Relaxed structures: Fm-3m NiSi2(111) on Cmcm Fe3Al2Si4(010)

6 cells of NiSi2(111) on 2 of Fe3Al2Si4(010), with [10-1] along [100]; the film is strained by +0.9% and −4.7% in the plane and +1.7% along its normal. The learned potential PET-MAD placed the film on the substrate, for up to three pairs of terminations. DFT then relaxed up to 6 Å on each side of the interface, with the rest of the substrate held and the rest of the film rigid, and the same atoms of each slab alone.

The interface (16 Al, 24 Fe, 24 Ni and 80 Si atoms), relaxed in r2SCAN+rVV10:
144
Lattice="3.6206 0 0 0 19.9226 0 0 0 38.4" pbc="T T F"
Si 3.62 7.465 7.603
Si 3.62 17.427 7.603
Al 1.809 1.132 7.75
Al 1.805 3.851 7.75
Al 1.809 11.094 7.75
Al 1.805 13.813 7.75
Fe 0.001 2.492 8.789
Fe 1.806 6.24 8.826
Fe 1.807 8.706 8.821
Fe 0.001 12.454 8.789
Fe 1.806 16.202 8.826
Fe 1.807 18.667 8.821
Si 3.62 0.136 9.118
Si 3.619 4.848 9.118
Si 3.62 10.097 9.118
Si 3.619 14.809 9.118
Si 3.62 7.475 9.922
Si 3.62 17.436 9.922
Si 1.81 2.491 10.148
Si 1.81 12.453 10.148
Si 1.809 5.12 10.838
Si 1.809 9.823 10.837
Si 1.809 15.081 10.838
Si 1.809 19.784 10.837
Fe 3.62 1.246 11.207
Fe 3.62 3.737 11.208
Fe 3.62 11.207 11.207
Fe 3.62 13.699 11.208
Fe 1.81 7.473 11.252
Fe 1.81 17.434 11.252
Al 3.62 6.062 12.328
Al 3.62 8.885 12.33
Al 3.62 16.023 12.328
Al 3.62 18.846 12.33
Si 1.809 2.492 12.475
Si 1.809 12.453 12.475
Si 1.788 7.467 13.565
Si 1.832 17.428 13.565
Al 0.057 1.093 13.734
Al 3.575 3.882 13.711
Al 3.563 11.055 13.733
Al 0.044 13.843 13.711
Fe 1.78 2.492 14.807
Fe 3.536 6.229 14.837
Fe 3.509 8.697 14.846
Fe 1.839 12.453 14.808
Fe 0.084 16.19 14.837
Fe 0.111 18.658 14.846
Si 1.945 0.164 15.239
Si 1.73 4.821 15.205
Si 1.675 10.125 15.239
Si 1.89 14.783 15.205
Si 1.66 7.465 15.934
Si 1.961 17.426 15.934
Si 3.57 2.563 16.169
Si 0.049 12.524 16.169
Si 3.487 5.115 16.862
Si 3.353 9.779 16.895
Si 0.133 15.077 16.862
Si 0.268 19.74 16.895
Fe 1.622 3.738 17.3
Fe 3.438 7.442 17.311
Fe 1.998 13.699 17.299
Fe 0.183 17.403 17.311
Fe 2.163 1.163 17.392
Fe 1.459 11.124 17.39
Al 1.715 6.019 18.334
Al 1.503 8.796 18.328
Al 1.906 15.98 18.334
Al 2.119 18.757 18.328
Si 0.419 2.088 18.469
Si 3.203 12.05 18.469
Si 3.149 7.559 19.743
Si 0.473 17.521 19.743
Si 2.369 0.934 19.803
Si 0.898 4.161 19.759
Si 1.253 10.896 19.802
Si 2.723 14.123 19.759
Ni 2.732 5.397 20.659
Ni 1.231 8.737 20.724
Ni 0.89 15.358 20.66
Ni 2.39 18.698 20.724
Ni 0.638 2.055 20.752
Ni 2.984 12.016 20.751
Si 2.518 3.257 21.5
Si 0.966 6.554 21.505
Si 2.994 9.866 21.525
Si 1.104 13.218 21.5
Si 2.656 16.515 21.506
Si 0.628 19.827 21.525
Si 0.782 2.124 23.032
Si 2.726 5.452 22.979
Si 1.048 8.768 23.02
Si 2.84 12.085 23.032
Si 0.896 15.414 22.979
Si 2.575 18.729 23.02
Ni 2.614 3.29 23.848
Ni 0.915 6.601 23.85
Ni 1.009 13.251 23.848
Ni 2.708 16.563 23.85
Ni 2.83 9.921 23.873
Ni 0.792 19.882 23.873
Si 2.626 1.117 24.657
Si 0.841 4.439 24.656
Si 2.743 7.751 24.661
Si 0.997 11.079 24.657
Si 2.781 14.4 24.656
Si 0.879 17.712 24.661
Si 0.906 -0.001 26.188
Si 2.716 3.32 26.188
Si 0.906 6.64 26.188
Si 2.716 9.96 26.188
Si 0.906 13.281 26.188
Si 2.716 16.601 26.188
Ni 2.715 1.148 26.98
Ni 0.905 4.468 26.98
Ni 2.715 7.788 26.98
Ni 0.905 11.109 26.98
Ni 2.715 14.429 26.98
Ni 0.905 17.75 26.98
Si 0.907 2.294 27.814
Si 2.717 5.615 27.814
Si 0.907 8.935 27.814
Si 2.717 12.256 27.814
Si 0.907 15.576 27.814
Si 2.717 18.897 27.814
Si 2.716 1.131 29.348
Si 0.906 4.451 29.348
Si 2.716 7.771 29.348
Si 0.906 11.092 29.348
Si 2.716 14.412 29.348
Si 0.906 17.733 29.348
Ni 0.905 2.281 30.107
Ni 2.716 5.602 30.107
Ni 0.905 8.922 30.107
Ni 2.716 12.243 30.107
Ni 0.905 15.563 30.107
Ni 2.716 18.884 30.107
Si 0.906 0.115 30.901
Si 2.716 3.435 30.901
Si 0.906 6.756 30.901
Si 2.716 10.076 30.901
Si 0.906 13.396 30.901
Si 2.716 16.717 30.901

The strained slab of Fm-3m NiSi2(111) alone (24 Ni and 48 Si atoms), relaxed in r2SCAN+rVV10:
72
Lattice="3.6206 0 0 0 19.9226 0 0 0 24" pbc="T T F"
Si 2.718 0.913 6.574
Si 0.908 4.233 6.574
Si 2.718 7.554 6.574
Si 0.908 10.874 6.574
Si 2.718 14.195 6.574
Si 0.908 17.515 6.574
Ni 0.908 2.057 7.325
Ni 2.718 5.377 7.325
Ni 0.908 8.698 7.325
Ni 2.718 12.018 7.325
Ni 0.908 15.338 7.325
Ni 2.718 18.659 7.325
Si 2.718 3.204 8.063
Si 0.908 6.524 8.063
Si 2.718 9.845 8.063
Si 0.908 13.165 8.063
Si 2.718 16.485 8.063
Si 0.908 19.806 8.063
Si 0.908 2.06 9.609
Si 2.719 5.38 9.609
Si 0.908 8.701 9.609
Si 2.719 12.021 9.609
Si 0.908 15.342 9.609
Si 2.719 18.662 9.609
Ni 2.719 3.205 10.427
Ni 0.908 6.525 10.427
Ni 2.719 9.846 10.427
Ni 0.908 13.166 10.427
Ni 2.719 16.487 10.427
Ni 0.908 19.807 10.427
Si 2.719 1.033 11.232
Si 0.908 4.353 11.232
Si 2.719 7.674 11.232
Si 0.908 10.994 11.232
Si 2.719 14.315 11.232
Si 0.908 17.635 11.232
Si 2.719 3.215 12.759
Si 0.909 6.536 12.759
Si 2.719 9.856 12.759
Si 0.909 13.177 12.759
Si 2.719 16.497 12.759
Si 0.909 19.818 12.759
Ni 2.718 1.044 13.551
Ni 0.907 4.364 13.551
Ni 2.718 7.684 13.551
Ni 0.907 11.005 13.551
Ni 2.718 14.325 13.551
Ni 0.907 17.646 13.551
Si 0.909 2.19 14.385
Si 2.72 5.511 14.385
Si 0.909 8.831 14.385
Si 2.72 12.152 14.385
Si 0.909 15.472 14.385
Si 2.72 18.793 14.385
Si 2.719 1.026 15.919
Si 0.908 4.347 15.919
Si 2.719 7.667 15.919
Si 0.908 10.988 15.919
Si 2.719 14.308 15.919
Si 0.908 17.629 15.919
Ni 0.908 2.177 16.678
Ni 2.718 5.498 16.678
Ni 0.908 8.818 16.678
Ni 2.718 12.139 16.678
Ni 0.908 15.459 16.678
Ni 2.718 18.78 16.678
Si 0.909 0.011 17.473
Si 2.719 3.331 17.473
Si 0.909 6.652 17.473
Si 2.719 9.972 17.473
Si 0.909 13.292 17.473
Si 2.719 16.613 17.473

The interface (16 Al, 24 Fe, 24 Ni and 80 Si atoms), relaxed in r2SCAN+rVV10:
144
Lattice="3.6206 0 0 0 19.9226 0 0 0 38.4" pbc="T T F"
Si 0.001 2.487 7.111
Si 0.001 12.448 7.111
Al 1.808 1.029 8.237
Al 1.807 3.948 8.241
Al 1.808 10.99 8.237
Al 1.807 13.909 8.241
Si 0 7.466 8.269
Si 0 17.427 8.269
Fe 3.617 2.491 9.447
Fe 3.617 12.452 9.447
Fe 1.807 6.251 9.491
Fe 1.809 8.695 9.487
Fe 1.807 16.212 9.491
Fe 1.809 18.656 9.487
Si 3.619 0.145 9.789
Si 3.617 4.836 9.79
Si 3.619 10.107 9.789
Si 3.617 14.797 9.79
Si 0 7.475 10.583
Si 0 17.436 10.583
Si 1.808 2.492 10.755
Si 1.808 12.453 10.755
Si 1.81 5.109 11.493
Si 1.81 9.831 11.493
Si 1.81 15.071 11.493
Si 1.81 19.792 11.493
Fe 3.62 1.252 11.867
Fe 3.62 3.73 11.867
Fe 1.811 7.472 11.91
Fe 3.62 11.213 11.867
Fe 3.62 13.691 11.867
Fe 1.811 17.433 11.91
Al 0 6.074 12.971
Al 0 8.868 12.971
Al 0 16.035 12.971
Al 0 18.83 12.971
Si 1.81 2.49 13.111
Si 1.81 12.452 13.111
Si 1.821 7.468 14.201
Si 1.799 17.429 14.201
Al 3.592 1.108 14.389
Al 0.025 3.87 14.386
Al 0.029 11.069 14.39
Al 3.596 13.832 14.387
Fe 1.811 2.486 15.499
Fe 0.048 6.242 15.461
Fe 0.059 8.713 15.477
Fe 1.81 12.448 15.501
Fe 3.574 16.203 15.462
Fe 3.562 18.673 15.476
Si 1.86 4.83 15.849
Si 1.752 0.157 15.861
Si 1.87 10.12 15.864
Si 1.761 14.791 15.851
Si 1.893 7.473 16.555
Si 1.73 17.434 16.554
Si 0.016 2.496 17.14
Si 3.605 12.459 17.14
Si 0.076 5.116 17.481
Si 0.102 9.828 17.502
Si 3.547 15.079 17.483
Si 3.52 19.79 17.499
Fe 1.731 1.197 17.95
Fe 1.913 3.779 17.901
Fe 0.1 7.466 17.904
Fe 1.709 13.741 17.903
Fe 3.523 17.428 17.904
Fe 1.89 11.159 17.956
Al 1.869 6.048 18.919
Al 1.992 8.853 18.904
Al 1.754 16.013 18.919
Al 1.632 18.818 18.904
Si 1.092 1.024 20.248
Si 2.68 4.063 20.19
Si 2.545 10.978 20.249
Si 0.952 14.029 20.192
Si 0.428 7.561 20.291
Si 3.2 17.526 20.291
Ni 2.869 2.046 21.227
Ni 0.844 5.394 21.161
Ni 0.768 12.006 21.219
Ni 2.787 15.358 21.162
Ni 2.384 8.723 21.257
Ni 1.248 18.686 21.256
Si 1.015 3.236 21.898
Si 0.637 9.889 21.938
Si 2.622 13.198 21.894
Si 2.997 19.851 21.937
Si 2.615 6.528 21.984
Si 1.017 16.491 21.983
Si 2.786 2.117 23.482
Si 0.872 5.438 23.451
Si 2.592 8.764 23.5
Si 0.851 12.078 23.477
Si 2.762 15.401 23.451
Si 1.042 18.726 23.5
Ni 0.961 3.276 24.298
Ni 2.693 6.589 24.325
Ni 0.806 9.918 24.328
Ni 2.675 13.237 24.294
Ni 0.942 16.55 24.325
Ni 2.829 19.878 24.329
Si 0.992 1.109 25.096
Si 2.748 4.419 25.098
Si 0.872 7.742 25.106
Si 2.644 11.071 25.096
Si 0.888 14.38 25.097
Si 2.763 17.704 25.106
Si 0.913 3.302 26.634
Si 2.723 6.623 26.634
Si 0.913 9.943 26.634
Si 2.723 13.264 26.634
Si 0.913 16.584 26.634
Si 2.723 19.904 26.634
Ni 0.912 1.13 27.426
Ni 2.722 4.451 27.426
Ni 0.912 7.771 27.426
Ni 2.722 11.092 27.426
Ni 0.912 14.412 27.426
Ni 2.722 17.732 27.426
Si 2.724 2.277 28.261
Si 0.914 5.598 28.261
Si 2.724 8.918 28.261
Si 0.914 12.238 28.261
Si 2.724 15.559 28.261
Si 0.914 18.879 28.261
Si 0.913 1.113 29.794
Si 2.723 4.434 29.794
Si 0.913 7.754 29.794
Si 2.723 11.075 29.794
Si 0.913 14.395 29.794
Si 2.723 17.715 29.794
Ni 2.722 2.264 30.554
Ni 0.912 5.585 30.554
Ni 2.722 8.905 30.554
Ni 0.912 12.226 30.554
Ni 2.722 15.546 30.554
Ni 0.912 18.866 30.554
Si 2.723 0.097 31.348
Si 0.913 3.418 31.348
Si 2.723 6.738 31.348
Si 0.913 10.059 31.348
Si 2.723 13.379 31.348
Si 0.913 16.7 31.348

The interface (16 Al, 24 Fe, 24 Ni and 80 Si atoms), relaxed in r2SCAN+rVV10:
144
Lattice="3.6206 0 0 0 19.9226 0 0 0 38.4" pbc="T T F"
Al 1.806 1.146 7.174
Al 1.803 3.837 7.176
Al 1.806 11.107 7.174
Al 1.803 13.798 7.176
Fe 3.619 2.492 8.209
Fe 1.807 6.177 8.228
Fe 1.808 8.77 8.222
Fe 3.619 12.453 8.209
Fe 1.807 16.138 8.228
Fe 1.808 18.731 8.222
Si 3.62 0.133 8.519
Si 3.618 4.85 8.521
Si 3.62 10.094 8.519
Si 3.618 14.811 8.521
Si 3.62 7.472 8.993
Si 3.62 17.433 8.993
Si 1.81 2.491 9.555
Si 1.81 12.452 9.555
Si 1.81 5.134 10.221
Si 1.809 9.807 10.218
Si 1.81 15.095 10.221
Si 1.809 19.768 10.218
Fe 3.619 1.243 10.607
Fe 3.62 3.739 10.609
Fe 1.81 7.474 10.625
Fe 3.619 11.205 10.607
Fe 3.62 13.7 10.609
Fe 1.81 17.435 10.625
Al 0 6.086 11.687
Al 3.62 8.861 11.688
Al 0 16.048 11.687
Al 3.62 18.822 11.688
Si 1.808 2.491 11.87
Si 1.808 12.453 11.87
Si 1.81 7.471 12.94
Si 1.81 17.432 12.94
Al 3.613 1.073 13.094
Al 0.025 3.908 13.093
Al 0.006 11.034 13.094
Al 3.593 13.869 13.093
Fe 1.828 2.491 14.156
Fe 0.042 6.242 14.228
Fe 0.029 8.7 14.24
Fe 1.791 12.453 14.156
Fe 3.577 16.204 14.227
Fe 3.59 18.662 14.24
Si 1.79 0.151 14.614
Si 1.854 4.833 14.599
Si 1.83 10.112 14.613
Si 1.764 14.794 14.6
Si 1.885 7.47 15.343
Si 1.734 17.432 15.342
Si 0.025 2.465 15.545
Si 3.595 12.42 15.546
Si 0.075 5.085 16.284
Si 0.031 9.841 16.295
Si 3.543 15.048 16.284
Si 3.59 19.803 16.296
Fe 1.809 1.279 16.609
Fe 1.888 3.705 16.593
Fe 1.814 11.237 16.607
Fe 1.729 13.667 16.594
Fe 0.108 7.453 16.696
Fe 3.512 17.415 16.696
Al 1.912 5.928 17.814
Al 1.707 15.893 17.812
Si 0.129 2.649 17.924
Al 1.882 9.105 17.899
Si 3.488 12.649 17.923
Al 1.74 19.07 17.903
Si 0.098 7.566 18.95
Si 3.525 17.529 18.95
Si 0.738 2.667 20.249
Si 2.489 5.918 20.293
Si 0.914 9.42 20.289
Si 2.889 12.63 20.251
Si 1.139 15.88 20.292
Si 2.713 19.381 20.291
Ni 0.72 7.142 21.148
Ni 2.907 17.103 21.148
Ni 0.882 0.516 21.186
Ni 2.538 3.811 21.173
Ni 2.746 10.479 21.185
Ni 1.089 13.773 21.175
Si 2.684 1.678 21.871
Si 0.737 4.96 21.87
Si 2.576 8.326 21.903
Si 0.944 11.639 21.87
Si 2.89 14.921 21.87
Si 1.052 18.286 21.904
Si 0.912 0.568 23.436
Si 2.647 3.873 23.431
Si 0.819 7.195 23.428
Si 2.717 10.529 23.434
Si 0.982 13.835 23.432
Si 2.81 17.156 23.428
Ni 2.721 1.712 24.267
Ni 0.848 5.032 24.251
Ni 2.643 8.344 24.255
Ni 0.908 11.674 24.267
Ni 2.781 14.993 24.251
Ni 0.986 18.305 24.255
Si 0.898 2.861 25.044
Si 2.665 6.175 25.043
Si 0.861 9.503 25.042
Si 2.731 12.822 25.044
Si 0.964 16.136 25.043
Si 2.769 19.464 25.042
Si 2.72 1.735 26.576
Si 0.909 5.055 26.576
Si 2.72 8.376 26.576
Si 0.909 11.696 26.576
Si 2.72 15.017 26.576
Si 0.909 18.337 26.576
Ni 0.908 2.883 27.368
Ni 2.719 6.204 27.368
Ni 0.908 9.524 27.368
Ni 2.719 12.845 27.368
Ni 0.908 16.165 27.368
Ni 2.719 19.486 27.368
Si 0.91 0.71 28.203
Si 2.72 4.03 28.203
Si 0.91 7.351 28.203
Si 2.72 10.671 28.203
Si 0.91 13.992 28.203
Si 2.72 17.312 28.203
Si 0.909 2.866 29.736
Si 2.72 6.187 29.736
Si 0.909 9.507 29.736
Si 2.72 12.828 29.736
Si 0.909 16.148 29.736
Si 2.72 19.469 29.736
Ni 0.909 0.697 30.496
Ni 2.719 4.017 30.496
Ni 0.909 7.338 30.496
Ni 2.719 10.658 30.496
Ni 0.909 13.979 30.496
Ni 2.719 17.299 30.496
Si 2.72 1.851 31.29
Si 0.91 5.171 31.29
Si 2.72 8.491 31.29
Si 0.91 11.812 31.29
Si 2.72 15.132 31.29
Si 0.91 18.453 31.29
